Relaxed structures: YSc0.25In0.75O3/PbTiO3 on Sr0.5Pb0.5TiO3(001)

Each layer is strained to the substrate's lattice, and an alloy is one ordered cell. In a superlattice, the layers' middles were held while the interfaces relaxed.

A superlattice of the two layers (In10O72Pb11Sc3Ti11Y13), relaxed in r2SCAN:
120
Lattice="5.544 0 0 0 5.544 0 -0.0429 0.0117 48.4948" pbc="T T T"
O 3.84 0.929 0.051
O 4.665 3.804 0.058
O 0.19 5.497 1.901
Pb 2.746 0.154 2.037
O 2.602 2.617 2.012
Pb 0 2.907 2.029
Ti 0.015 0.082 3.928
O 4.146 1.284 3.883
Ti 2.756 2.856 3.947
O 4.184 4.063 3.859
O 1.368 4.074 4.025
O 1.41 1.286 4.058
Pb 2.788 0.13 5.942
O 2.858 2.701 5.93
Pb 5.519 2.908 5.94
O 5.463 5.458 5.924
O 4.069 1.291 7.926
O 1.297 1.469 7.875
Ti 2.772 2.766 7.901
O 4.247 4.063 7.926
O 1.475 4.241 7.875
Ti 0 5.538 7.901
Pb 0.003 2.764 9.876
O 2.734 2.764 9.876
O 0.038 5.536 9.876
Pb 2.769 5.536 9.876
O 4.247 1.466 11.826
O 4.069 4.238 11.826
O 1.475 1.288 11.876
Ti 2.772 2.763 11.851
O 1.297 4.06 11.876
Ti 0 5.535 11.851
Pb -0.003 2.761 13.826
O 2.81 2.761 13.826
Pb 2.775 5.533 13.826
O 5.506 5.533 13.826
O 1.414 1.301 15.727
O 1.346 4.07 15.72
Ti -0.005 0.073 15.815
Ti 2.745 2.844 15.807
O 4.158 1.335 15.871
O 4.151 4.1 15.868
Pb 2.703 0.162 17.726
Pb -0.011 2.933 17.707
O 2.586 2.703 17.788
O 0.167 5.449 17.783
O 3.962 1.175 19.548
O 4.326 3.978 19.562
Ti 5.429 0.114 19.816
Ti 2.828 2.923 19.79
O 1.239 1.45 20.023
O 1.621 4.346 20.098
Y 2.675 0.311 21.635
O 3.184 2.554 21.602
Pb 0.095 2.91 21.735
O 4.964 5.54 21.674
O 1.292 1.544 23.157
O 1.97 4.565 23.299
In 0.137 5.483 23.837
In 2.821 2.754 23.863
O 4.03 1.136 24.446
O 4.556 3.851 24.47
Y 2.961 5.228 25.812
O 0.842 0.339 25.893
Y 5.461 2.429 25.943
O 2.056 3.113 25.909
O 3.848 1.101 27.298
O 4.446 3.839 27.335
Sc 2.786 2.774 27.915
In 0.012 5.533 27.92
O 1.103 1.712 28.467
O 1.706 4.417 28.538
Y 2.641 0.316 29.944
O 3.529 2.42 29.918
Y 0.125 3.087 29.922
O 4.758 5.186 29.971
O 1.071 1.674 31.345
O 1.676 4.447 31.37
In 2.756 2.766 32.022
In -0.016 5.538 32.022
O 3.835 1.086 32.675
O 4.44 3.859 32.7
O 0.755 0.348 34.079
Y 5.401 2.45 34.127
O 1.994 3.111 34.13
Y 2.878 5.218 34.108
O 3.807 1.101 35.545
O 4.418 3.833 35.571
Sc 2.749 2.771 36.14
In -0.023 5.543 36.14
O 1.079 1.708 36.71
O 1.691 4.44 36.736
Y 2.62 0.323 38.173
O 3.504 2.43 38.15
Y 0.097 3.091 38.153
O 4.743 5.193 38.201
O 1.062 1.686 39.575
O 1.657 4.458 39.599
In -0.025 0.013 40.256
In 2.737 2.785 40.257
O 3.831 1.114 40.909
O 4.417 3.889 40.937
O 0.764 0.385 42.307
Y 2.886 5.242 42.345
Y 5.367 2.477 42.362
O 1.963 3.144 42.358
O 3.82 1.139 43.764
O 4.398 3.876 43.804
In 0.003 0.023 44.349
Sc 2.708 2.792 44.356
O 1.075 1.722 44.996
O 1.688 4.463 44.999
O 3.433 2.501 46.312
Y 0.05 3.112 46.444
O 4.839 5.299 46.432
Y 2.628 0.346 46.452
O 1.026 1.543 47.898
O 1.528 4.464 47.872
Ti 5.398 0.037 48.349
In 2.772 2.851 48.371
